Relaxed structures from a DFT study of these cases:
- the reaction Zr* + F* + HCl(g) → ZrCl* + HF(g) at a top Zr atom (originally bonded to already come out onto the surface, 6.4 Å from its site, and has 6 F) on fluorinated monoclinic ZrO2(-111), with 18.0 F per nm²
- the reaction ZrCl* + 3 F* → Zr vacancy + ZrF3Cl(g) at a top Zr atom (originally bonded to already come out onto the surface, 6.4 Å from its site, and has 6 F) on fluorinated monoclinic ZrO2(-111), with 18.0 F per nm²
- the reaction Zr* + 4 F* → Zr vacancy + ZrF4(g) at a top Zr atom (originally bonded to already come out onto the surface, 6.4 Å from its site, and has 6 F) on fluorinated monoclinic ZrO2(-111), with 18.0 F per nm²
- the reaction Zr* + 4 F* + HCl(g) → Zr vacancy + ZrF3Cl(g) + HF(g) at a top Zr atom (originally bonded to already come out onto the surface, 6.4 Å from its site, and has 6 F) on fluorinated monoclinic ZrO2(-111), with 18.0 F per nm²
- the reaction Zr* + F* + SiCl4(g) → ZrCl* + SiFCl3(g) at a top Zr atom (originally bonded to already come out onto the surface, 6.4 Å from its site, and has 6 F) on fluorinated monoclinic ZrO2(-111), with 18.0 F per nm²
- the reaction Zr* + 4 F* + SiCl4(g) → Zr vacancy + ZrF3Cl(g) + SiFCl3(g) at a top Zr atom (originally bonded to already come out onto the surface, 6.4 Å from its site, and has 6 F) on fluorinated monoclinic ZrO2(-111), with 18.0 F per nm²
- a top Zr atom (originally bonded to already come out onto the surface, 6.4 Å from its site, and has 6 F) carrying 1 Cl (the surface has 1 F fewer) on fluorinated monoclinic ZrO2(-111), with 18.0 F per nm²

They can include metastable forms and reference structures, such as a clean host or a free molecule. Learned potentials proposed many of the starting structures, and made any amorphous part.

A slab (ClF47O48Zr36), relaxed in r2SCAN+rVV10 with the first 48 atoms held:
132
Lattice="11.9703 0 0 -4.9808 11.1149 0 0 0 30" pbc="T T F"
F 9.416 1.998 6.005
F 3.769 5.708 6.004
F -1.879 9.416 6
F 6.556 1.361 6.582
F 0.907 5.067 6.582
F 7.224 8.771 6.582
F 2.499 2.951 6.812
F 8.819 6.657 6.812
F 3.168 10.36 6.813
F -0.054 2.424 6.918
F 6.268 6.127 6.92
F 0.618 9.832 6.919
F 1.662 0.015 7.116
F 7.983 3.722 7.116
F 2.332 7.427 7.116
F 10.669 0.321 7.457
F 5.018 4.027 7.457
F -0.633 7.733 7.457
Zr 9.733 2.516 7.792
Zr 4.082 6.221 7.793
Zr -1.568 9.925 7.79
O 4.276 0.652 7.855
O -1.375 4.358 7.854
O 4.945 8.062 7.856
Zr 6.382 0.217 8.083
Zr 0.73 3.923 8.081
Zr 7.05 7.628 8.082
Zr 3.832 2.529 8.253
Zr -1.818 6.235 8.253
Zr 4.502 9.94 8.254
F 8.421 0.907 8.529
F 2.77 4.612 8.528
F -2.88 8.319 8.529
Zr 0.496 0.382 8.725
Zr 6.815 4.087 8.724
Zr 1.165 7.793 8.724
F 1.828 2.098 8.913
F 8.149 5.802 8.914
F 2.499 9.507 8.915
O 5.924 2.207 8.965
O 0.273 5.912 8.964
O 6.593 9.617 8.966
O -0.662 2.122 9.224
O 5.658 5.827 9.225
O 0.008 9.533 9.225
O 8.57 3.279 9.473
O 2.92 6.984 9.473
O -2.73 10.69 9.473
O 3.841 2.969 10.19
O -1.82 6.661 10.203
O 4.532 10.38 10.21
O 6.659 0.24 10.516
O 0.976 3.877 10.494
O 7.365 7.639 10.58
O 0.248 0.305 10.821
O 6.551 3.998 10.826
O 0.88 7.736 10.826
Zr 5.566 2.012 11.103
Zr -0.085 5.722 11.125
Zr 6.207 9.425 11.146
O 4.232 0.458 11.278
Zr -0.292 2.35 11.275
O -1.4 4.149 11.349
O 4.951 7.851 11.257
Zr 0.401 9.767 11.342
Zr 6.056 6.054 11.404
Zr 8.595 3.549 11.5
Zr 2.962 7.242 11.546
Zr -2.671 10.974 11.518
O 9.729 1.748 11.563
O 4.128 5.413 11.641
O -1.587 9.162 11.632
Zr 8.442 0.174 11.788
Zr 2.76 3.9 11.77
Zr -2.867 7.541 11.797
O 2.472 9.328 12.021
O 1.704 5.683 12.119
O 1.736 1.89 12.161
O 8.101 5.558 12.161
O 7.328 1.974 12.342
O -3.973 9.43 12.397
O 4.428 2.814 12.629
O -1.164 6.623 12.671
O 5.248 10.378 12.719
F -0.293 2.598 13.384
O 0.531 10.225 13.37
O 6.043 6.404 13.487
F 8.956 3.657 13.628
O 3.503 7.619 13.579
O 2.669 0.03 13.845
O 8.148 0.04 13.913
O 2.478 3.775 13.925
O -3.253 7.418 13.944
F 0.84 7.693 13.976
O 6.447 3.862 14.106
Zr 2.244 9.225 14.138
Zr 1.431 1.826 14.261
F 0.188 5.174 14.283
Zr 7.77 5.41 14.349
Zr 4.576 3.319 14.516
Zr -3.499 9.433 14.511
O 0.262 0.172 14.596
Zr -1.068 6.995 14.631
F 6.277 8.831 14.592
Zr 7.64 2.088 14.736
Zr 5.243 10.824 14.719
O 5.64 1.546 14.929
F 9.837 1.669 14.892
O -1.502 8.953 14.949
Zr 4.818 7.043 15.053
Zr -0.536 10.932 15.058
O 4.076 5.162 15.323
F -2.341 5.612 15.413
F 3.934 9.286 15.414
F 3.228 1.869 15.463
Zr 1.854 5.192 15.534
F 0.895 3.098 15.744
F 1.143 9.829 15.79
F 8.041 3.749 15.888
F 6.724 6.199 15.871
F 2.662 7.112 15.85
F 0.216 6.515 16.215
F 7.833 1.076 16.357
F -3.973 9.126 16.435
F 5.712 10.524 16.696
F -1.234 10.834 16.829
F 5.265 7.856 16.898
F 2.116 4.677 17.311
Zr 6.523 9.134 18.18
F -4.391 10.584 18.771
Cl 7.689 7.244 18.974
F 5.047 9.296 19.335

A slab (ClF47O48Zr36), relaxed in r2SCAN+rVV10 with the first 48 atoms held:
132
Lattice="11.9703 0 0 -4.9808 11.1149 0 0 0 30" pbc="T T F"
F 9.416 1.998 6.005
F 3.769 5.708 6.004
F -1.879 9.416 6
F 6.556 1.361 6.582
F 0.907 5.067 6.582
F 7.224 8.771 6.582
F 2.499 2.951 6.812
F 8.819 6.657 6.812
F 3.168 10.36 6.813
F -0.054 2.424 6.918
F 6.268 6.127 6.92
F 0.618 9.832 6.919
F 1.662 0.015 7.116
F 7.983 3.722 7.116
F 2.332 7.427 7.116
F 10.669 0.321 7.457
F 5.018 4.027 7.457
F -0.633 7.733 7.457
Zr 9.733 2.516 7.792
Zr 4.082 6.221 7.793
Zr -1.568 9.925 7.79
O 4.276 0.652 7.855
O -1.375 4.358 7.854
O 4.945 8.062 7.856
Zr 6.382 0.217 8.083
Zr 0.73 3.923 8.081
Zr 7.05 7.628 8.082
Zr 3.832 2.529 8.253
Zr -1.818 6.235 8.253
Zr 4.502 9.94 8.254
F 8.421 0.907 8.529
F 2.77 4.612 8.528
F -2.88 8.319 8.529
Zr 0.496 0.382 8.725
Zr 6.815 4.087 8.724
Zr 1.165 7.793 8.724
F 1.828 2.098 8.913
F 8.149 5.802 8.914
F 2.499 9.507 8.915
O 5.924 2.207 8.965
O 0.273 5.912 8.964
O 6.593 9.617 8.966
O -0.662 2.122 9.224
O 5.658 5.827 9.225
O 0.008 9.533 9.225
O 8.57 3.279 9.473
O 2.92 6.984 9.473
O -2.73 10.69 9.473
O 3.823 2.949 10.219
O -1.809 6.628 10.205
O 4.527 10.393 10.198
O 6.64 0.248 10.537
O 0.994 3.902 10.527
O 7.355 7.635 10.542
O 0.24 0.303 10.822
O 6.553 4.007 10.817
O 0.886 7.707 10.835
Zr -0.057 5.711 11.149
Zr 6.205 9.425 11.131
Zr 5.514 2.056 11.17
O 4.934 7.866 11.239
Zr -0.258 2.354 11.284
Zr 6.036 6.061 11.338
Zr 0.4 9.767 11.334
O 4.238 0.458 11.371
O -1.387 4.149 11.399
Zr 8.619 3.532 11.484
Zr 2.96 7.226 11.537
Zr -2.684 10.976 11.53
O 9.733 1.743 11.56
O 4.1 5.433 11.564
O -1.596 9.151 11.57
Zr 8.428 0.171 11.761
Zr -2.849 7.552 11.751
Zr 2.811 3.868 11.879
O 2.466 9.328 12.007
O 1.755 1.887 12.142
O 8.093 5.55 12.116
O 7.336 2.006 12.323
O 1.707 5.664 12.265
O -3.98 9.403 12.353
O 4.511 2.951 12.729
O -1.152 6.642 12.682
O 5.199 10.357 12.693
F -0.322 2.507 13.374
O 6.016 6.39 13.413
O 0.46 9.999 13.389
O 3.469 7.61 13.571
F 8.852 3.672 13.717
O -2.329 11.052 13.821
O 8.08 0.022 13.913
O -3.272 7.406 13.887
O 2.386 3.704 14.054
F 0.902 7.489 14.106
Zr 2.22 9.191 14.127
Zr 7.685 5.495 14.206
Zr 1.419 1.768 14.319
F 0.029 5.053 14.336
O 0.245 0.053 14.471
F 6.273 8.787 14.528
Zr -3.516 9.399 14.483
Zr 7.539 2.003 14.636
O 6.538 3.842 14.553
O 5.634 1.377 14.723
Zr -1.167 6.929 14.664
Zr 5.269 10.838 14.674
F 9.733 1.635 14.913
Zr 4.531 3.333 14.875
O -1.532 8.876 14.98
O 4.027 5.334 15.085
Zr 4.842 7.146 15.059
Zr -0.56 10.862 15.06
Zr 1.86 5.518 15.171
F 3.218 1.694 15.446
F 9.443 5.567 15.433
F 3.976 9.309 15.361
F 6.73 6.314 15.802
F 1.201 9.852 15.797
F 0.575 2.404 15.891
F 2.72 7.287 15.921
F 0.145 6.556 16.204
F -4.005 9.125 16.408
F 7.736 1.877 16.512
F 4.886 3.247 16.739
F 5.718 10.554 16.654
F 1.933 4.557 16.76
F 5.271 7.912 16.923
F -1.151 10.74 16.858
Zr 6.538 9.202 18.186
F -4.349 10.651 18.719
Cl 7.681 7.316 19.011
F 5.058 9.421 19.326

A slab (ClF47O48Zr36), relaxed in r2SCAN+rVV10 with the first 48 atoms held:
132
Lattice="11.9703 0 0 -4.9808 11.1149 0 0 0 30" pbc="T T F"
F 9.416 1.998 6.005
F 3.769 5.708 6.004
F -1.879 9.416 6
F 6.556 1.361 6.582
F 0.907 5.067 6.582
F 7.224 8.771 6.582
F 2.499 2.951 6.812
F 8.819 6.657 6.812
F 3.168 10.36 6.813
F -0.054 2.424 6.918
F 6.268 6.127 6.92
F 0.618 9.832 6.919
F 1.662 0.015 7.116
F 7.983 3.722 7.116
F 2.332 7.427 7.116
F 10.669 0.321 7.457
F 5.018 4.027 7.457
F -0.633 7.733 7.457
Zr 9.733 2.516 7.792
Zr 4.082 6.221 7.793
Zr -1.568 9.925 7.79
O 4.276 0.652 7.855
O -1.375 4.358 7.854
O 4.945 8.062 7.856
Zr 6.382 0.217 8.083
Zr 0.73 3.923 8.081
Zr 7.05 7.628 8.082
Zr 3.832 2.529 8.253
Zr -1.818 6.235 8.253
Zr 4.502 9.94 8.254
F 8.421 0.907 8.529
F 2.77 4.612 8.528
F -2.88 8.319 8.529
Zr 0.496 0.382 8.725
Zr 6.815 4.087 8.724
Zr 1.165 7.793 8.724
F 1.828 2.098 8.913
F 8.149 5.802 8.914
F 2.499 9.507 8.915
O 5.924 2.207 8.965
O 0.273 5.912 8.964
O 6.593 9.617 8.966
O -0.662 2.122 9.224
O 5.658 5.827 9.225
O 0.008 9.533 9.225
O 8.57 3.279 9.473
O 2.92 6.984 9.473
O -2.73 10.69 9.473
O 3.827 2.943 10.207
O -1.818 6.653 10.202
O 4.528 10.383 10.205
O 6.654 0.233 10.504
O 0.975 3.878 10.505
O 7.351 7.654 10.54
O 0.239 0.301 10.833
O 6.553 3.997 10.83
O 0.876 7.729 10.83
Zr 5.556 2.014 11.087
Zr -0.088 5.716 11.123
Zr 6.222 9.421 11.135
O 4.243 0.472 11.324
Zr -0.291 2.343 11.288
Zr 6.026 6.061 11.334
O 4.943 7.862 11.275
O -1.394 4.136 11.377
Zr 0.385 9.773 11.359
O 4.08 5.427 11.535
Zr 2.943 7.23 11.537
Zr -2.68 10.963 11.542
O 9.718 1.737 11.603
Zr 8.607 3.559 11.56
O -1.583 9.148 11.598
Zr 8.432 0.146 11.764
Zr 2.756 3.906 11.797
Zr -2.873 7.561 11.782
O 2.443 9.331 12.035
O 8.063 5.619 12.089
O 1.757 1.893 12.155
O 1.685 5.673 12.153
O 7.287 1.945 12.336
O -3.983 9.399 12.398
O 4.574 2.995 12.666
O -1.187 6.591 12.676
O 5.198 10.343 12.694
F -0.276 2.499 13.41
O 5.922 6.184 13.446
O 0.471 10.141 13.429
O 3.477 7.581 13.573
O 8.745 3.698 13.687
O -2.295 11.093 13.695
O 2.462 3.731 13.935
O -3.254 7.404 13.927
O 8.132 0.028 13.954
F 0.813 7.585 14.019
Zr 2.186 9.16 14.143
Zr 7.737 5.449 14.21
Zr 1.475 1.714 14.259
F 0.102 5.059 14.314
O 0.218 0.099 14.494
Zr 7.778 2.098 14.54
F 6.21 8.744 14.507
F 5.657 1.375 14.613
Zr 4.577 3.339 14.58
Zr -1.122 6.87 14.646
Zr -3.523 9.431 14.602
Zr 5.232 10.736 14.683
O 6.512 3.778 14.778
F 9.831 1.593 15.008
O -1.485 8.829 15.041
Zr 4.77 6.992 15.056
Zr -0.657 10.724 15.194
F 3.373 1.829 15.377
O 4.013 5.123 15.351
F 3.893 9.239 15.414
Zr 1.797 5.124 15.545
F -2.491 5.575 15.491
F 0.961 2.971 15.77
F 6.705 6.251 15.793
F 2.618 7.049 15.842
F 1.118 9.638 15.812
F -2.665 10.775 16.045
F 0.16 6.406 16.242
F 7.635 1.792 16.412
F 7.835 8.711 16.394
F 5.759 10.4 16.642
F 4.739 0.29 16.914
F 5.15 7.756 16.918
F 2.07 4.633 17.326
Zr 6.498 8.971 18.167
F -4.292 10.347 18.695
Cl 7.468 7.043 19.115
F 5.008 9.34 19.259

A slab (ClF47O48Zr36), relaxed in r2SCAN+rVV10 with the first 48 atoms held:
132
Lattice="11.9703 0 0 -4.9808 11.1149 0 0 0 30" pbc="T T F"
F 9.416 1.998 6.005
F 3.769 5.708 6.004
F -1.879 9.416 6
F 6.556 1.361 6.582
F 0.907 5.067 6.582
F 7.224 8.771 6.582
F 2.499 2.951 6.812
F 8.819 6.657 6.812
F 3.168 10.36 6.813
F -0.054 2.424 6.918
F 6.268 6.127 6.92
F 0.618 9.832 6.919
F 1.662 0.015 7.116
F 7.983 3.722 7.116
F 2.332 7.427 7.116
F 10.669 0.321 7.457
F 5.018 4.027 7.457
F -0.633 7.733 7.457
Zr 9.733 2.516 7.792
Zr 4.082 6.221 7.793
Zr -1.568 9.925 7.79
O 4.276 0.652 7.855
O -1.375 4.358 7.854
O 4.945 8.062 7.856
Zr 6.382 0.217 8.083
Zr 0.73 3.923 8.081
Zr 7.05 7.628 8.082
Zr 3.832 2.529 8.253
Zr -1.818 6.235 8.253
Zr 4.502 9.94 8.254
F 8.421 0.907 8.529
F 2.77 4.612 8.528
F -2.88 8.319 8.529
Zr 0.496 0.382 8.725
Zr 6.815 4.087 8.724
Zr 1.165 7.793 8.724
F 1.828 2.098 8.913
F 8.149 5.802 8.914
F 2.499 9.507 8.915
O 5.924 2.207 8.965
O 0.273 5.912 8.964
O 6.593 9.617 8.966
O -0.662 2.122 9.224
O 5.658 5.827 9.225
O 0.008 9.533 9.225
O 8.57 3.279 9.473
O 2.92 6.984 9.473
O -2.73 10.69 9.473
O 3.829 2.952 10.21
O -1.813 6.647 10.204
O 4.529 10.388 10.198
O 6.65 0.237 10.5
O 0.983 3.902 10.507
O 7.342 7.649 10.53
O 0.228 0.295 10.833
O 6.549 4.001 10.832
O 0.885 7.717 10.835
Zr 5.547 2.021 11.093
Zr -0.086 5.72 11.132
Zr 6.221 9.421 11.132
O 4.251 0.472 11.329
Zr -0.274 2.341 11.297
Zr 6.027 6.062 11.329
O 4.931 7.862 11.271
O -1.386 4.142 11.387
Zr 0.382 9.77 11.351
Zr 2.95 7.224 11.537
Zr -2.686 10.978 11.545
O 9.724 1.738 11.612
Zr 8.613 3.563 11.557
O 4.073 5.424 11.55
O -1.581 9.149 11.577
Zr 8.43 0.155 11.747
Zr 2.739 3.884 11.806
Zr -2.868 7.565 11.77
O 2.451 9.329 12.03
O 1.767 1.901 12.11
O 8.079 5.618 12.075
O 1.679 5.667 12.235
O 7.28 1.954 12.325
O -3.974 9.384 12.372
O 4.539 2.995 12.694
O -1.16 6.635 12.682
O 5.168 10.322 12.684
F -0.258 2.496 13.398
O 5.974 6.266 13.424
O 0.464 10.077 13.429
O 3.437 7.551 13.596
O 8.724 3.702 13.685
O -2.266 11.076 13.675
O 8.116 0.047 13.935
O -3.249 7.402 13.922
O 2.384 3.723 13.981
F 0.895 7.484 14.101
Zr 2.211 9.197 14.133
Zr 7.729 5.449 14.199
Zr 1.477 1.687 14.328
F 0.018 5.036 14.334
O 0.22 0.04 14.355
Zr 7.741 2.107 14.529
F 6.247 8.756 14.485
F 5.637 1.365 14.589
Zr 4.527 3.379 14.602
Zr -3.522 9.433 14.576
Zr -1.172 6.881 14.662
Zr 5.26 10.802 14.654
O 6.475 3.792 14.762
F 9.804 1.63 14.991
Zr 4.853 7.096 15.051
O -1.484 8.838 15.056
O 4.039 5.245 15.186
Zr 1.85 5.501 15.169
Zr -0.661 10.73 15.186
F 3.387 1.844 15.402
F 3.964 9.282 15.365
F 9.448 5.578 15.504
F 6.715 6.252 15.8
F 1.149 9.677 15.799
F 0.685 2.323 15.923
F 2.738 7.215 15.95
F -2.708 10.827 15.99
F 0.162 6.522 16.205
F 7.598 1.793 16.4
F 7.859 8.733 16.392
F 5.823 10.462 16.602
F 1.906 4.512 16.746
F 4.698 0.251 16.929
F 5.223 7.826 16.917
Zr 6.546 9.083 18.171
F 7.247 7.469 18.859
Cl -3.939 10.701 19.004
F 5.007 9.4 19.212

A slab (F44O48Zr35), relaxed in r2SCAN+rVV10 with the first 48 atoms held:
127
Lattice="11.9703 0 0 -4.9808 11.1149 0 0 0 30" pbc="T T F"
F 9.416 1.998 6.005
F 3.769 5.708 6.004
F -1.879 9.416 6
F 6.556 1.361 6.582
F 0.907 5.067 6.582
F 7.224 8.771 6.582
F 2.499 2.951 6.812
F 8.819 6.657 6.812
F 3.168 10.36 6.813
F -0.054 2.424 6.918
F 6.268 6.127 6.92
F 0.618 9.832 6.919
F 1.662 0.015 7.116
F 7.983 3.722 7.116
F 2.332 7.427 7.116
F 10.669 0.321 7.457
F 5.018 4.027 7.457
F -0.633 7.733 7.457
Zr 9.733 2.516 7.792
Zr 4.082 6.221 7.793
Zr -1.568 9.925 7.79
O 4.276 0.652 7.855
O -1.375 4.358 7.854
O 4.945 8.062 7.856
Zr 6.382 0.217 8.083
Zr 0.73 3.923 8.081
Zr 7.05 7.628 8.082
Zr 3.832 2.529 8.253
Zr -1.818 6.235 8.253
Zr 4.502 9.94 8.254
F 8.421 0.907 8.529
F 2.77 4.612 8.528
F -2.88 8.319 8.529
Zr 0.496 0.382 8.725
Zr 6.815 4.087 8.724
Zr 1.165 7.793 8.724
F 1.828 2.098 8.913
F 8.149 5.802 8.914
F 2.499 9.507 8.915
O 5.924 2.207 8.965
O 0.273 5.912 8.964
O 6.593 9.617 8.966
O -0.662 2.122 9.224
O 5.658 5.827 9.225
O 0.008 9.533 9.225
O 8.57 3.279 9.473
O 2.92 6.984 9.473
O -2.73 10.69 9.473
O 3.834 2.984 10.212
O -1.803 6.623 10.209
O 4.53 10.386 10.175
O 6.596 0.254 10.495
O 0.999 3.909 10.535
O 7.366 7.652 10.518
O 0.245 0.283 10.809
O 6.536 4.015 10.838
O 0.884 7.708 10.832
Zr -0.052 5.701 11.138
Zr 6.213 9.415 11.111
Zr 5.503 2.053 11.161
O 4.934 7.86 11.194
O 4.203 0.458 11.347
Zr -0.318 2.294 11.344
Zr 0.382 9.766 11.33
Zr 6.053 6.072 11.373
O 9.668 1.744 11.504
Zr 8.595 3.579 11.527
O -1.342 4.116 11.482
Zr 2.97 7.257 11.543
Zr -2.709 10.971 11.532
O -1.598 9.167 11.624
Zr 8.383 0.178 11.672
O 4.117 5.433 11.65
Zr -2.872 7.542 11.742
Zr 2.775 3.874 11.814
O 2.441 9.348 11.984
O 1.745 1.948 12.129
O 8.124 5.618 12.07
O 7.279 2.003 12.327
O 1.711 5.689 12.313
O -4.003 9.403 12.393
O 5.168 10.352 12.618
O -1.136 6.649 12.654
O 4.4 2.817 12.751
O -0.419 1.506 13.406
O 6.181 6.541 13.408
O 0.543 10.207 13.382
O 3.525 7.724 13.536
O 8.794 3.712 13.614
O 8.138 0.111 13.784
F 6.246 4.01 13.931
O -3.187 7.372 13.922
O -2.484 11.081 13.874
O 2.332 3.725 14.023
F 0.909 7.631 13.971
Zr 2.344 9.313 14.144
Zr 1.378 1.825 14.278
F 0.035 5.097 14.313
Zr 7.815 5.462 14.271
Zr 10.355 0.056 14.433
Zr 7.866 2.192 14.52
Zr -1.109 6.96 14.61
F 6.369 8.955 14.564
Zr -3.468 9.309 14.589
Zr 4.379 3.51 14.749
F 5.811 1.511 14.838
O 3.999 5.47 14.898
O -1.415 8.955 14.894
Zr 1.898 5.728 14.983
Zr 4.961 7.292 15.025
Zr -0.581 10.867 14.985
F 3.353 1.725 15.338
F 4.162 9.552 15.319
F -4.613 11.087 15.292
O 9.467 1.49 15.38
F -2.404 5.643 15.494
F 7.675 3.729 15.832
F 6.695 6.183 15.794
F 2.664 7.542 15.768
F 1.249 10.02 15.764
F 0.595 2.54 15.851
F 0.246 6.681 16.121
F -3.697 8.792 16.401
F 5.04 3.382 16.526
F 2.031 4.732 16.568
F -1.033 10.796 16.826
F 5.063 7.699 16.876

A slab (F44O48Zr35), relaxed in r2SCAN+rVV10 with the first 48 atoms held:
127
Lattice="11.9703 0 0 -4.9808 11.1149 0 0 0 30" pbc="T T F"
F 9.416 1.998 6.005
F 3.769 5.708 6.004
F -1.879 9.416 6
F 6.556 1.361 6.582
F 0.907 5.067 6.582
F 7.224 8.771 6.582
F 2.499 2.951 6.812
F 8.819 6.657 6.812
F 3.168 10.36 6.813
F -0.054 2.424 6.918
F 6.268 6.127 6.92
F 0.618 9.832 6.919
F 1.662 0.015 7.116
F 7.983 3.722 7.116
F 2.332 7.427 7.116
F 10.669 0.321 7.457
F 5.018 4.027 7.457
F -0.633 7.733 7.457
Zr 9.733 2.516 7.792
Zr 4.082 6.221 7.793
Zr -1.568 9.925 7.79
O 4.276 0.652 7.855
O -1.375 4.358 7.854
O 4.945 8.062 7.856
Zr 6.382 0.217 8.083
Zr 0.73 3.923 8.081
Zr 7.05 7.628 8.082
Zr 3.832 2.529 8.253
Zr -1.818 6.235 8.253
Zr 4.502 9.94 8.254
F 8.421 0.907 8.529
F 2.77 4.612 8.528
F -2.88 8.319 8.529
Zr 0.496 0.382 8.725
Zr 6.815 4.087 8.724
Zr 1.165 7.793 8.724
F 1.828 2.098 8.913
F 8.149 5.802 8.914
F 2.499 9.507 8.915
O 5.924 2.207 8.965
O 0.273 5.912 8.964
O 6.593 9.617 8.966
O -0.662 2.122 9.224
O 5.658 5.827 9.225
O 0.008 9.533 9.225
O 8.57 3.279 9.473
O 2.92 6.984 9.473
O -2.73 10.69 9.473
O 3.84 2.962 10.206
O -1.831 6.592 10.218
O 4.526 10.388 10.179
O 6.61 0.248 10.502
O 0.964 3.903 10.507
O 7.367 7.63 10.55
O 0.248 0.28 10.814
O 6.549 4.012 10.809
O 0.872 7.707 10.832
Zr 5.529 2.032 11.117
Zr -0.079 5.701 11.128
Zr 6.232 9.418 11.124
O 4.939 7.868 11.223
Zr 6.034 6.068 11.338
O 4.232 0.478 11.409
Zr -0.296 2.279 11.358
Zr 0.371 9.761 11.375
O 9.674 1.731 11.522
Zr 8.609 3.536 11.479
O -1.357 4.093 11.543
Zr 2.959 7.253 11.535
O 4.095 5.449 11.566
O -1.604 9.154 11.583
Zr -2.712 10.966 11.578
Zr 8.38 0.157 11.693
Zr 2.745 3.909 11.771
Zr -2.866 7.568 11.793
O 2.445 9.328 11.994
O 1.793 1.974 12.091
O 8.103 5.545 12.125
O 1.696 5.679 12.243
O 7.299 2.033 12.317
O -3.998 9.403 12.403
O 5.143 10.348 12.617
O 4.535 3.038 12.691
O -1.14 6.633 12.662
O -0.332 1.448 13.367
O 6.057 6.395 13.41
O 0.483 10.055 13.43
O 3.482 7.619 13.566
F 8.848 3.664 13.718
O 8.055 0.056 13.821
O -2.448 11.111 13.788
O -3.204 7.376 13.922
O 2.387 3.724 13.954
F 0.929 7.475 14.048
Zr 2.29 9.221 14.147
Zr 7.689 5.507 14.217
Zr 1.465 1.792 14.259
F 0.065 5.001 14.287
Zr 10.362 0.062 14.416
F 5.568 1.35 14.463
Zr 7.706 1.985 14.641
Zr 4.537 3.432 14.597
O 6.533 3.811 14.621
Zr -1.128 6.839 14.636
F 6.38 8.83 14.551
Zr -3.433 9.302 14.789
O -1.373 8.797 14.963
O 4.072 5.334 15.06
Zr 1.92 5.598 15.054
Zr 4.91 7.267 15.102
O 9.551 1.595 15.205
Zr -0.609 10.749 15.202
F 4.156 9.494 15.289
F -4.701 11.013 15.297
F 3.398 1.887 15.428
F 9.472 5.501 15.435
F 0.613 2.48 15.812
F 6.72 6.267 15.815
F 2.718 7.388 15.838
F 1.199 9.694 15.798
F 0.219 6.508 16.161
F -2.443 10.613 16.193
F 7.129 1.864 16.447
F 8.181 8.42 16.428
F 2.012 4.611 16.642
F 4.869 0.331 16.891
F 5.027 7.68 16.948

A slab (F44O48Zr35), relaxed in r2SCAN+rVV10 with the first 48 atoms held:
127
Lattice="11.9703 0 0 -4.9808 11.1149 0 0 0 30" pbc="T T F"
F 9.416 1.998 6.005
F 3.769 5.708 6.004
F -1.879 9.416 6
F 6.556 1.361 6.582
F 0.907 5.067 6.582
F 7.224 8.771 6.582
F 2.499 2.951 6.812
F 8.819 6.657 6.812
F 3.168 10.36 6.813
F -0.054 2.424 6.918
F 6.268 6.127 6.92
F 0.618 9.832 6.919
F 1.662 0.015 7.116
F 7.983 3.722 7.116
F 2.332 7.427 7.116
F 10.669 0.321 7.457
F 5.018 4.027 7.457
F -0.633 7.733 7.457
Zr 9.733 2.516 7.792
Zr 4.082 6.221 7.793
Zr -1.568 9.925 7.79
O 4.276 0.652 7.855
O -1.375 4.358 7.854
O 4.945 8.062 7.856
Zr 6.382 0.217 8.083
Zr 0.73 3.923 8.081
Zr 7.05 7.628 8.082
Zr 3.832 2.529 8.253
Zr -1.818 6.235 8.253
Zr 4.502 9.94 8.254
F 8.421 0.907 8.529
F 2.77 4.612 8.528
F -2.88 8.319 8.529
Zr 0.496 0.382 8.725
Zr 6.815 4.087 8.724
Zr 1.165 7.793 8.724
F 1.828 2.098 8.913
F 8.149 5.802 8.914
F 2.499 9.507 8.915
O 5.924 2.207 8.965
O 0.273 5.912 8.964
O 6.593 9.617 8.966
O -0.662 2.122 9.224
O 5.658 5.827 9.225
O 0.008 9.533 9.225
O 8.57 3.279 9.473
O 2.92 6.984 9.473
O -2.73 10.69 9.473
O 3.841 2.966 10.202
O -1.837 6.597 10.215
O 4.526 10.383 10.181
O 6.616 0.246 10.499
O 0.955 3.875 10.504
O 7.371 7.627 10.553
O 0.255 0.285 10.818
O 6.554 4.014 10.809
O 0.864 7.719 10.827
Zr 5.538 2.027 11.105
Zr -0.078 5.694 11.116
Zr 6.235 9.413 11.121
O 4.947 7.864 11.226
Zr 6.037 6.067 11.347
O 4.225 0.48 11.387
Zr -0.306 2.28 11.358
Zr 0.372 9.763 11.372
O 9.673 1.731 11.508
Zr 8.606 3.536 11.482
O -1.363 4.091 11.538
Zr 2.955 7.253 11.541
O 4.109 5.45 11.583
O -1.605 9.152 11.592
Zr -2.707 10.955 11.573
Zr 8.384 0.158 11.698
Zr 2.755 3.923 11.766
Zr -2.868 7.566 11.798
O 2.434 9.332 11.994
O 1.797 1.971 12.122
O 8.094 5.548 12.147
O 1.702 5.681 12.146
O 7.308 2.028 12.319
O -4.006 9.4 12.408
O 5.161 10.361 12.616
O 4.562 3.025 12.665
O -1.153 6.614 12.654
O -0.344 1.483 13.396
O 6.033 6.37 13.443
O 0.476 10.111 13.425
O 3.52 7.668 13.566
F 8.885 3.651 13.726
O 8.074 0.051 13.823
O -2.459 11.113 13.79
O 2.445 3.709 13.933
O -3.197 7.392 13.933
F 0.879 7.568 14.022
Zr 2.265 9.204 14.138
Zr 1.451 1.792 14.211
F 0.137 5.031 14.245
Zr 7.707 5.518 14.239
F 5.615 1.353 14.495
Zr 5.361 11.077 14.453
Zr 4.599 3.364 14.572
O 6.578 3.803 14.611
Zr -1.059 6.85 14.613
F 6.348 8.916 14.622
Zr 7.765 1.977 14.654
Zr -3.439 9.307 14.809
O -1.373 8.798 14.985
Zr 4.813 7.137 15.114
O 9.591 1.534 15.247
O 4.05 5.191 15.207
Zr -0.605 10.744 15.207
F 0.311 0.012 15.321
F 4.07 9.476 15.341
F 3.407 1.856 15.409
F -2.451 5.509 15.414
Zr 1.858 5.174 15.474
F 0.867 3.005 15.718
F 6.713 6.264 15.829
F 2.625 7.113 15.806
F 1.19 9.669 15.805
F 0.198 6.338 16.226
F -2.438 10.613 16.206
F 7.174 1.899 16.458
F 8.163 8.444 16.452
F 4.886 0.339 16.888
F 4.945 7.659 16.933
F 2.221 4.57 17.206
